Relaxed surfaces of Zr3H5 (C2/m)

Miller indices refer to the conventional cell with roughly a = 5.9 Å, b = 10.1 Å, c = 5.9 Å, beta = 111.2°. A slab's termination, or an adsorbate's site, needn't be the most stable one. Unless it was free, the lattice is the bulk crystal's, which may come from another functional.

A (001) slab (20 H and 12 Zr atoms), relaxed in RPBE:
32
Lattice="5.866 0 0 -2.81 5.1491 0 0 0 24.6943" pbc="T T F"
H 1.602 2.7 7.346
H 4.5 0.995 7.366
H -1.282 4.427 7.366
Zr 2.49 0.986 8.212
Zr -0.327 2.658 8.212
Zr 2.645 4.457 8.267
H 3.541 2.666 8.835
H 0.644 4.385 8.835
H 2.465 0.866 10.235
H -0.421 2.579 10.235
Zr 0.468 0.789 10.901
Zr 3.432 2.591 10.956
Zr 0.63 4.254 10.956
H 4.387 0.803 11.652
H 1.486 2.504 11.654
H -1.397 4.235 11.652
H 0.418 0.704 13.04
H 3.383 2.406 13.042
H 0.491 4.122 13.042
Zr 4.339 0.618 13.739
Zr -1.536 4.104 13.739
Zr 1.436 2.42 13.793
H 2.325 0.63 14.46
H -0.561 2.343 14.46
H 4.23 0.543 15.859
H -1.55 3.973 15.859
Zr 2.315 3.901 16.428
Zr 2.232 0.551 16.483
Zr -0.586 2.223 16.483
H 0.302 0.509 17.348
H 3.27 2.214 17.328
H 0.377 3.931 17.328

A (001) slab with O added as an adsorbate (20 H, 1 O and 12 Zr atoms), relaxed in RPBE with the first 22 atoms held:
33
Lattice="5.866 0 0 -2.81 5.1491 0 0 0 24.6943" pbc="T T F"
H 4.5 0.995 6.116
H 1.602 2.7 6.096
H -1.282 4.427 6.116
Zr 2.49 0.986 6.962
Zr -0.327 2.658 6.962
Zr 2.645 4.457 7.017
H 3.541 2.666 7.585
H 0.644 4.385 7.585
H 2.465 0.866 8.985
H -0.421 2.579 8.985
Zr 0.468 0.789 9.651
Zr 3.432 2.591 9.706
Zr 0.63 4.254 9.706
H 4.387 0.803 10.402
H 1.486 2.504 10.404
H -1.397 4.235 10.402
H 0.418 0.704 11.79
H 3.383 2.406 11.792
H 0.491 4.122 11.792
Zr 4.339 0.618 12.489
Zr 1.436 2.42 12.543
Zr -1.536 4.104 12.489
H 2.338 0.647 13.227
H -0.553 2.362 13.227
H 4.278 0.599 14.581
H -1.525 4.043 14.581
Zr 2.231 0.714 15.297
Zr -0.443 2.301 15.296
Zr 2.305 3.885 15.276
H 0.208 0.352 15.977
H 3.581 2.29 15.99
H 0.293 4.241 15.99
O 1.365 2.302 16.308

A (001) slab with O added as an adsorbate (20 H, 1 O and 12 Zr atoms), relaxed in RPBE with the first 22 atoms held:
33
Lattice="5.866 0 0 -2.81 5.1491 0 0 0 24.6943" pbc="T T F"
H 4.5 0.995 6.116
H 1.602 2.7 6.096
H -1.282 4.427 6.116
Zr 2.49 0.986 6.962
Zr -0.327 2.658 6.962
Zr 2.645 4.457 7.017
H 3.541 2.666 7.585
H 0.644 4.385 7.585
H 2.465 0.866 8.985
H -0.421 2.579 8.985
Zr 0.468 0.789 9.651
Zr 3.432 2.591 9.706
Zr 0.63 4.254 9.706
H 4.387 0.803 10.402
H 1.486 2.504 10.404
H -1.397 4.235 10.402
H 0.418 0.704 11.79
H 3.383 2.406 11.792
H 0.491 4.122 11.792
Zr 4.339 0.618 12.489
Zr 1.436 2.42 12.543
Zr -1.536 4.104 12.489
H 2.336 0.638 13.205
H -0.564 2.352 13.211
H 4.263 0.579 14.584
H 1.375 2.272 14.599
H -1.556 4.006 14.573
Zr 2.307 0.477 15.258
Zr -0.566 2.338 15.275
Zr 2.308 3.973 15.251
H 0.32 0.548 16.085
H 3.308 2.236 16.081
O 0.411 3.98 16.231

A (001) slab with CO added as an adsorbate (1 C, 20 H, 1 O and 12 Zr atoms), relaxed in RPBE with the first 22 atoms held:
34
Lattice="5.866 0 0 -2.81 5.1491 0 0 0 24.6943" pbc="T T F"
H 4.5 0.995 6.116
H 1.602 2.7 6.096
H -1.282 4.427 6.116
Zr 2.49 0.986 6.962
Zr -0.327 2.658 6.962
Zr 2.645 4.457 7.017
H 3.541 2.666 7.585
H 0.644 4.385 7.585
H 2.465 0.866 8.985
H -0.421 2.579 8.985
Zr 0.468 0.789 9.651
Zr 3.432 2.591 9.706
Zr 0.63 4.254 9.706
H 4.387 0.803 10.402
H 1.486 2.504 10.404
H -1.397 4.235 10.402
H 0.418 0.704 11.79
H 3.383 2.406 11.792
H 0.491 4.122 11.792
Zr 4.339 0.618 12.489
Zr 1.436 2.42 12.543
Zr -1.536 4.104 12.489
H 2.334 0.647 13.216
H -0.558 2.36 13.171
H -1.548 4.061 14.549
H 4.223 0.613 14.551
H 1.38 2.371 14.586
Zr 2.221 0.605 15.3
Zr -0.585 2.232 15.289
Zr 2.386 4.104 15.3
H 3.262 2.291 16.047
H 0.421 4.042 16.024
C 0.235 0.774 16.487
O -1.951 4.852 16.945

A (001) slab with H added as an adsorbate (21 H and 12 Zr atoms), relaxed in RPBE with the first 22 atoms held:
33
Lattice="5.866 0 0 -2.81 5.1491 0 0 0 24.6943" pbc="T T F"
H 4.5 0.995 6.116
H 1.602 2.7 6.096
H -1.282 4.427 6.116
Zr 2.49 0.986 6.962
Zr -0.327 2.658 6.962
Zr 2.645 4.457 7.017
H 3.541 2.666 7.585
H 0.644 4.385 7.585
H 2.465 0.866 8.985
H -0.421 2.579 8.985
Zr 0.468 0.789 9.651
Zr 3.432 2.591 9.706
Zr 0.63 4.254 9.706
H 4.387 0.803 10.402
H 1.486 2.504 10.404
H -1.397 4.235 10.402
H 0.418 0.704 11.79
H 3.383 2.406 11.792
H 0.491 4.122 11.792
Zr 4.339 0.618 12.489
Zr 1.436 2.42 12.543
Zr -1.536 4.104 12.489
H 2.329 0.635 13.229
H -0.559 2.349 13.229
H 4.231 0.552 14.592
H -1.545 3.98 14.593
Zr 2.309 3.893 15.193
Zr 2.214 0.584 15.255
Zr -0.55 2.224 15.255
H 0.243 0.413 16.047
H 3.385 2.219 16.015
H 0.324 4.036 16.015
H 1.33 2.244 16.059

A (001) slab with H added as an adsorbate (21 H and 12 Zr atoms), relaxed in RPBE with the first 22 atoms held:
33
Lattice="5.866 0 0 -2.81 5.1491 0 0 0 24.6943" pbc="T T F"
H 4.5 0.995 6.116
H 1.602 2.7 6.096
H -1.282 4.427 6.116
Zr 2.49 0.986 6.962
Zr -0.327 2.658 6.962
Zr 2.645 4.457 7.017
H 3.541 2.666 7.585
H 0.644 4.385 7.585
H 2.465 0.866 8.985
H -0.421 2.579 8.985
Zr 0.468 0.789 9.651
Zr 3.432 2.591 9.706
Zr 0.63 4.254 9.706
H 4.387 0.803 10.402
H 1.486 2.504 10.404
H -1.397 4.235 10.402
H 0.418 0.704 11.79
H 3.383 2.406 11.792
H 0.491 4.122 11.792
Zr 4.339 0.618 12.489
Zr 1.436 2.42 12.543
Zr -1.536 4.104 12.489
H 2.324 0.641 13.233
H -0.553 2.359 13.227
H 4.247 0.569 14.435
H -1.551 4.007 14.627
Zr 2.272 4.004 15.233
Zr 2.329 0.587 15.275
Zr -0.622 2.195 15.259
H 0.435 0.545 16.034
H 3.213 2.359 16.028
H 0.309 3.852 16.035
H 4.213 0.536 16.314

A (001) slab with H added as an adsorbate (21 H and 12 Zr atoms), relaxed in RPBE with the first 22 atoms held:
33
Lattice="5.866 0 0 -2.81 5.1491 0 0 0 24.6943" pbc="T T F"
H 4.5 0.995 6.116
H 1.602 2.7 6.096
H -1.282 4.427 6.116
Zr 2.49 0.986 6.962
Zr -0.327 2.658 6.962
Zr 2.645 4.457 7.017
H 3.541 2.666 7.585
H 0.644 4.385 7.585
H 2.465 0.866 8.985
H -0.421 2.579 8.985
Zr 0.468 0.789 9.651
Zr 3.432 2.591 9.706
Zr 0.63 4.254 9.706
H 4.387 0.803 10.402
H 1.486 2.504 10.404
H -1.397 4.235 10.402
H 0.418 0.704 11.79
H 3.383 2.406 11.792
H 0.491 4.122 11.792
Zr 4.339 0.618 12.489
Zr 1.436 2.42 12.543
Zr -1.536 4.104 12.489
H 2.322 0.625 13.243
H -0.575 2.344 13.243
H 4.198 0.549 14.616
H 1.305 2.255 14.644
H -1.58 3.978 14.615
Zr 2.31 3.954 15.239
Zr 2.222 0.513 15.284
Zr -0.672 2.229 15.283
H 0.263 0.507 16.127
H 3.236 2.22 16.124
H 0.342 3.937 16.12

A (001) slab with N added as an adsorbate (20 H, 1 N and 12 Zr atoms), relaxed in RPBE with the first 22 atoms held:
33
Lattice="5.866 0 0 -2.81 5.1491 0 0 0 24.6943" pbc="T T F"
H 4.5 0.995 6.116
H 1.602 2.7 6.096
H -1.282 4.427 6.116
Zr 2.49 0.986 6.962
Zr -0.327 2.658 6.962
Zr 2.645 4.457 7.017
H 3.541 2.666 7.585
H 0.644 4.385 7.585
H 2.465 0.866 8.985
H -0.421 2.579 8.985
Zr 0.468 0.789 9.651
Zr 3.432 2.591 9.706
Zr 0.63 4.254 9.706
H 4.387 0.803 10.402
H 1.486 2.504 10.404
H -1.397 4.235 10.402
H 0.418 0.704 11.79
H 3.383 2.406 11.792
H 0.491 4.122 11.792
Zr 4.339 0.618 12.489
Zr 1.436 2.42 12.543
Zr -1.536 4.104 12.489
H 2.339 0.657 13.215
H -0.544 2.367 13.215
H 4.29 0.611 14.584
H -1.519 4.059 14.584
Zr 2.244 0.736 15.317
Zr -0.429 2.322 15.317
Zr 2.314 3.9 15.314
H 0.215 0.363 16.023
H 3.609 2.31 16.059
H 0.298 4.275 16.059
N 1.377 2.321 16.223

A (001) slab with N added as an adsorbate (20 H, 1 N and 12 Zr atoms), relaxed in RPBE with the first 22 atoms held:
33
Lattice="5.866 0 0 -2.81 5.1491 0 0 0 24.6943" pbc="T T F"
H 4.5 0.995 6.116
H 1.602 2.7 6.096
H -1.282 4.427 6.116
Zr 2.49 0.986 6.962
Zr -0.327 2.658 6.962
Zr 2.645 4.457 7.017
H 3.541 2.666 7.585
H 0.644 4.385 7.585
H 2.465 0.866 8.985
H -0.421 2.579 8.985
Zr 0.468 0.789 9.651
Zr 3.432 2.591 9.706
Zr 0.63 4.254 9.706
H 4.387 0.803 10.402
H 1.486 2.504 10.404
H -1.397 4.235 10.402
H 0.418 0.704 11.79
H 3.383 2.406 11.792
H 0.491 4.122 11.792
Zr 4.339 0.618 12.489
Zr 1.436 2.42 12.543
Zr -1.536 4.104 12.489
H 2.331 0.642 13.186
H -0.564 2.356 13.168
H 4.25 0.554 14.561
H -1.543 4.02 14.565
Zr 2.275 0.654 15.22
Zr -0.627 2.262 15.187
Zr 2.34 3.895 15.171
H 0.364 3.957 16.048
H 0.314 0.571 16.068
N 3.297 2.261 16.304
H 3.29 2.278 17.333

A (001) slab (20 H and 12 Zr atoms), relaxed in r2SCAN:
32
Lattice="5.8326 0 0 -2.8222 5.1043 0 0 0 24.6286" pbc="T T F"
H 4.451 0.967 7.368
H 1.574 2.669 7.353
H -1.307 4.363 7.368
Zr 2.458 0.963 8.199
Zr -0.346 2.618 8.199
Zr 2.6 4.409 8.265
H 3.501 2.633 8.821
H 0.61 4.338 8.821
H 2.452 0.864 10.215
H -0.431 2.563 10.215
Zr 0.468 0.794 10.878
Zr 3.407 2.58 10.933
Zr 0.609 4.23 10.933
H 4.366 0.813 11.626
H 1.474 2.499 11.623
H -1.401 4.214 11.626
H 0.426 0.723 13.006
H 3.367 2.41 13.002
H 0.48 4.112 13.002
Zr 4.326 0.643 13.696
Zr -1.531 4.097 13.696
Zr 1.432 2.429 13.751
H 2.331 0.659 14.414
H -0.551 2.359 14.414
H 4.232 0.589 15.808
H -1.532 3.989 15.808
Zr 2.247 0.605 16.43
Zr -0.558 2.259 16.43
Zr 2.31 3.917 16.364
H 0.326 0.553 17.276
H 3.282 2.255 17.261
H 0.385 3.964 17.261

A (001) slab (20 H and 12 Zr atoms), relaxed in r2SCAN:
32
Lattice="5.8326 0 0 -2.8222 5.1043 0 0 0 24.6168" pbc="T T F"
H 3.59 2.803 7.334
H 0.716 4.498 7.334
Zr 4.511 1.096 8.177
Zr 1.649 2.795 8.177
Zr -1.223 4.478 8.177
H 2.544 1.059 8.823
H -0.304 2.738 8.823
H 2.641 4.479 8.795
H 4.46 0.973 10.201
H 1.588 2.692 10.201
H -1.307 4.374 10.201
Zr 2.45 0.947 10.942
Zr -0.357 2.602 10.942
Zr 2.589 4.391 10.996
H 3.484 2.618 11.617
H 0.605 4.315 11.617
H 2.405 0.789 13
H -0.473 2.487 13
Zr 0.421 0.714 13.621
Zr 3.367 2.502 13.675
Zr 0.561 4.157 13.675
H 4.317 0.73 14.416
H 1.423 2.412 14.416
H -1.45 4.132 14.416
H 0.369 0.626 15.821
H 3.315 2.366 15.794
H 0.467 4.046 15.794
Zr 4.234 0.626 16.439
Zr 1.362 2.309 16.44
Zr -1.5 4.008 16.439
H 2.294 0.606 17.283
H -0.58 2.301 17.283

A (13-1) slab (40 H and 24 Zr atoms), relaxed in r2SCAN:
64
Lattice="6.6493 0 0 1.6484 8.9018 0 0 0 24.6865" pbc="T T F"
H 2.99 1.113 7.377
H 1.296 4.105 7.388
H 4.632 4.106 7.376
H 2.98 7.077 7.358
H 6.285 7.078 7.354
Zr 1.264 0.109 8.227
Zr 4.728 0.114 8.218
Zr 2.958 3.075 8.203
Zr 4.622 6.088 8.246
Zr 1.293 6.154 8.233
Zr 6.274 3.11 8.269
H 1.315 2.068 8.839
H 2.979 5.035 8.836
H 4.675 8.031 8.843
H 4.656 2.058 8.86
H 6.318 5.086 8.863
H 1.527 0.01 10.239
H 3.165 2.955 10.223
H 1.5 5.929 10.229
H 6.504 8.893 10.23
H 6.488 2.976 10.269
Zr 3.305 4.896 10.938
Zr 4.884 7.824 10.937
Zr 1.554 7.857 10.92
Zr 1.544 1.949 11.02
Zr 4.858 1.964 10.998
Zr 6.471 4.914 10.977
H 1.589 3.898 11.648
H 3.217 0.916 11.679
H 6.556 0.899 11.663
H 3.237 6.835 11.657
H 6.558 6.852 11.657
H 5.061 1.773 13.038
H 3.432 4.755 13.007
H 6.743 4.772 13.024
H 1.74 7.72 13.029
H 5.06 7.738 13.03
Zr 0.178 0.757 13.71
Zr 3.344 0.775 13.748
Zr 1.792 3.707 13.688
Zr 5.106 3.722 13.666
Zr 3.414 6.748 13.75
Zr 6.744 6.716 13.766
H 6.811 2.695 14.417
H 5.123 5.661 14.448
H 3.484 2.716 14.463
H 1.793 5.68 14.456
H 6.798 8.643 14.458
H 0.331 0.584 15.823
H 1.993 3.612 15.826
H 5.334 3.603 15.848
H 3.623 6.541 15.844
H 3.671 0.636 15.851
Zr 7.025 2.561 16.417
Zr 3.676 8.485 16.44
Zr 3.691 2.595 16.484
Zr 1.921 5.556 16.469
Zr 5.385 5.562 16.459
Zr 7.005 8.418 16.454
H 2.017 1.565 17.31
H 5.353 1.566 17.298
H 3.659 4.558 17.309
H 2.013 7.495 17.332
H 5.317 7.496 17.328

A (010) slab (30 H and 18 Zr atoms), relaxed in r2SCAN:
48
Lattice="5.9259 0 0 -2.185 5.4972 0 0 0 28.3942" pbc="T T F"
H 1.992 0.681 7.415
H -0.104 2.097 7.418
H 3.845 3.4 7.418
H 1.749 4.816 7.415
Zr 3.928 1.352 7.754
Zr -0.187 4.145 7.754
Zr 0.883 1.299 9.083
Zr 2.858 4.198 9.083
H 2.839 2.09 9.214
H 0.902 3.407 9.214
H 1.923 0.703 10.841
Zr 3.917 1.367 10.824
H -0.056 2.042 10.839
H 3.797 3.455 10.839
Zr -0.176 4.131 10.824
H 1.818 4.794 10.841
H 4.918 0.683 12.526
H 2.879 2.062 12.527
H 0.862 3.435 12.527
H -1.177 4.814 12.526
Zr 0.952 1.369 12.556
Zr 2.789 4.129 12.556
Zr 3.855 1.315 14.197
H -0.084 2.062 14.197
H 3.825 3.435 14.197
Zr -0.114 4.182 14.197
Zr 0.952 1.369 15.838
Zr 2.789 4.129 15.838
H 4.918 0.683 15.868
H 2.879 2.062 15.867
H 0.862 3.435 15.867
H -1.177 4.814 15.868
H 1.923 0.703 17.553
Zr 3.917 1.367 17.57
H -0.056 2.042 17.555
H 3.797 3.455 17.555
Zr -0.176 4.131 17.57
H 1.818 4.794 17.553
H 2.839 2.09 19.18
H 0.902 3.407 19.18
Zr 0.883 1.299 19.311
Zr 2.858 4.198 19.311
Zr 3.928 1.352 20.64
Zr -0.187 4.145 20.64
H 1.992 0.681 20.979
H -0.104 2.097 20.977
H 3.845 3.4 20.977
H 1.749 4.816 20.979
